Relaxed crystal structures

Mn4ZnGa3 (P4/mmm), relaxed in r2SCAN:
{"group": "P4/mmm", "cell": {"a": 5.567, "c": 3.645}, "sites": [["Zn", "1a", 0, 0, 0], ["Ga", "1c", 0.5, 0.5, 0], ["Ga", "2f", 0, 0.5, 0], ["Mn", "4k", 0.2508, 0.2508, 0.5]]}

Mn4GaGe (P4/nmm), relaxed in r2SCAN:
{"group": "P4/nmm", "origin": 1, "cell": {"a": 3.894, "c": 11.077}, "sites": [["Mn", "2a", 0, 0, 0], ["Ge", "2c", 0, 0.5, 0.1669], ["Mn", "2c", 0, 0.5, 0.8324], ["Mn", "4f", 0, 0, 0.3365], ["Ga", "2c", 0, 0.5, 0.5012]]}

Mn4GaGe (P2/m), relaxed in r2SCAN:
{"group": "P2/m", "cell": {"a": 2.87, "b": 3.856, "c": 7.877, "beta": 97.13}, "sites": [["Mn", "2m", 0.0062, 0, 0.6661], ["Mn", "2n", 0.5, 0.5, 0.1657], ["Ga", "1a", 0, 0, 0], ["Ge", "1h", 0.5, 0.5, 0.5]]}
